Relaxed structures: Pm-3m TbZn(100) on I-42m Cu2CdSnS4(001)

5 cells of TbZn(100) on 2 of Cu2CdSnS4(001), with [02-1] along [110]; the film is strained by −0.9% and −0.9% in the plane and +0.8% along its normal. The learned potential PET-MAD placed the film on the substrate, for up to three pairs of terminations. DFT then relaxed up to 6 Å on each side of the interface, with the rest of the substrate held and the rest of the film rigid, and the same atoms of each slab alone.

The interface (10 Cd, 20 Cu, 40 S, 10 Sn, 20 Tb and 20 Zn atoms), relaxed in r2SCAN+rVV10:
120
Lattice="5.559 5.559 0 -5.559 5.559 0 0 0 53.76" pbc="T T F"
Cu 0.001 2.786 7.303
Cu 0.001 8.345 7.303
S -3.994 4.215 7.382
S 1.565 4.215 7.382
S -1.553 6.904 7.382
S 4.006 6.904 7.382
Sn -2.776 2.78 8.917
Cd -5.557 5.559 8.888
Cd 0.002 5.559 8.888
Sn -2.776 8.339 8.917
S -1.428 4.121 10.444
S -4.121 6.993 10.444
S 1.438 6.993 10.444
S -1.428 9.68 10.444
Cu 0.003 2.775 11.619
Cu -2.775 5.553 11.616
Cu 2.784 5.553 11.616
Cu 0.003 8.334 11.619
S -1.342 1.342 12.816
S -4.217 4.217 12.816
S 1.342 4.217 12.816
S -1.342 6.901 12.816
Sn 0 0 14.336
Cd -2.779 2.78 14.336
Cd 2.78 2.78 14.336
Sn 0 5.559 14.336
S 1.342 1.342 15.856
S -1.342 4.217 15.856
S 4.217 4.217 15.856
S 1.342 6.901 15.856
Cu 0 2.78 17.05
Cu -2.78 5.559 17.05
Cu 2.78 5.559 17.05
Cu 0 8.338 17.05
S -1.437 1.437 18.244
S -4.122 4.122 18.244
S 1.437 4.122 18.244
S -1.437 6.996 18.244
Cd 0 0 19.764
Sn -2.779 2.78 19.764
Sn 2.78 2.78 19.764
Cd 0 5.559 19.764
S 1.437 1.437 21.284
S -1.437 4.122 21.284
S 4.122 4.122 21.284
S 1.437 6.996 21.284
Cu 0 2.78 22.478
Cu -2.78 5.559 22.478
Cu 2.78 5.559 22.478
Cu 0 8.338 22.478
S -1.342 1.342 23.673
S -4.217 4.217 23.673
S 1.342 4.217 23.673
S -1.342 6.901 23.673
Sn 0 0 25.192
Cd -2.779 2.78 25.192
Cd 2.779 2.78 25.192
Sn 0 5.559 25.192
S 1.342 1.342 26.712
S -1.342 4.217 26.712
S 4.217 4.217 26.712
S 1.342 6.901 26.712
Cu -0.004 2.787 27.874
Cu -2.711 5.631 27.944
Cu 2.67 5.457 27.956
Cu 0.008 8.363 28.044
S 4.157 6.884 28.974
S -4.003 4.164 29.156
S 1.324 4.015 29.282
S -1.44 7.002 29.268
Cd -4.651 6.452 30.023
Sn 3.806 3.813 30.122
Sn -2.608 2.692 30.72
Cd 0.704 6.328 30.66
Cu -0.005 3.643 31.205
S 0.879 1.754 32.548
Cu -0.352 5.324 32.853
S -1.375 8.49 33.168
S -3.588 4.116 33.266
S 3.051 6.24 33.309
Tb -1.31 2.957 33.844
Tb 1.877 4.009 33.935
Tb -0.259 10.763 34.05
Tb 0.853 7.419 34.115
Tb -2.579 6.356 34.164
Zn -0.309 5.163 35.745
Zn 3.106 6.291 35.935
Zn 0.798 1.866 36.05
Zn -3.588 4.049 35.973
Zn -1.386 8.58 36.001
Tb -1.401 2.984 37.633
Tb 1.933 4.095 37.612
Tb -2.484 6.318 37.681
Tb 0.832 7.383 37.657
Tb -0.249 10.746 37.671
Zn 0.837 1.861 39.434
Zn -3.611 4.084 39.434
Zn -0.275 5.196 39.434
Zn 3.06 6.308 39.434
Zn -1.387 8.531 39.434
Tb -1.387 2.972 41.222
Tb 1.948 4.084 41.222
Tb -2.499 6.308 41.222
Tb 0.836 7.42 41.222
Tb -0.275 10.755 41.222
Zn 0.838 1.863 43.007
Zn -3.609 4.086 43.007
Zn -0.274 5.198 43.007
Zn 3.062 6.31 43.007
Zn -1.385 8.534 43.007
Tb -1.392 2.971 44.81
Tb 1.943 4.082 44.81
Tb -2.504 6.306 44.81
Tb 0.831 7.418 44.81
Tb -0.28 10.753 44.81
Zn 0.832 1.862 46.449
Zn -3.615 4.086 46.449
Zn -0.28 5.197 46.449
Zn 3.056 6.309 46.449
Zn -1.391 8.533 46.449

The strained slab of Pm-3m TbZn(100) alone (20 Tb and 20 Zn atoms), relaxed in r2SCAN+rVV10:
40
Lattice="5.559 5.559 0 -5.559 5.559 0 0 0 25.6" pbc="T T F"
Tb -1.348 2.974 6.779
Tb 1.988 4.085 6.779
Tb -2.46 6.309 6.779
Tb 0.876 7.421 6.779
Tb -0.236 10.756 6.779
Zn 0.876 1.862 8.392
Zn -3.571 4.085 8.392
Zn -0.236 5.197 8.392
Zn 3.099 6.309 8.392
Zn -1.348 8.533 8.392
Tb -1.348 2.974 10.189
Tb 1.988 4.085 10.189
Tb -2.46 6.309 10.189
Tb 0.876 7.421 10.189
Tb -0.236 10.756 10.189
Zn 0.875 1.862 11.938
Zn -3.572 4.086 11.938
Zn -0.236 5.197 11.938
Zn 3.099 6.309 11.938
Zn -1.348 8.533 11.938
Tb -1.348 2.974 13.726
Tb 1.987 4.086 13.726
Tb -2.46 6.309 13.726
Tb 0.875 7.421 13.726
Tb -0.236 10.756 13.726
Zn 0.877 1.864 15.511
Zn -3.57 4.088 15.511
Zn -0.235 5.2 15.511
Zn 3.101 6.311 15.511
Zn -1.347 8.535 15.511
Tb -1.353 2.972 17.314
Tb 1.982 4.084 17.314
Tb -2.465 6.308 17.314
Tb 0.87 7.419 17.314
Tb -0.241 10.755 17.314
Zn 0.871 1.864 18.953
Zn -3.576 4.087 18.953
Zn -0.241 5.199 18.953
Zn 3.095 6.311 18.953
Zn -1.353 8.534 18.953
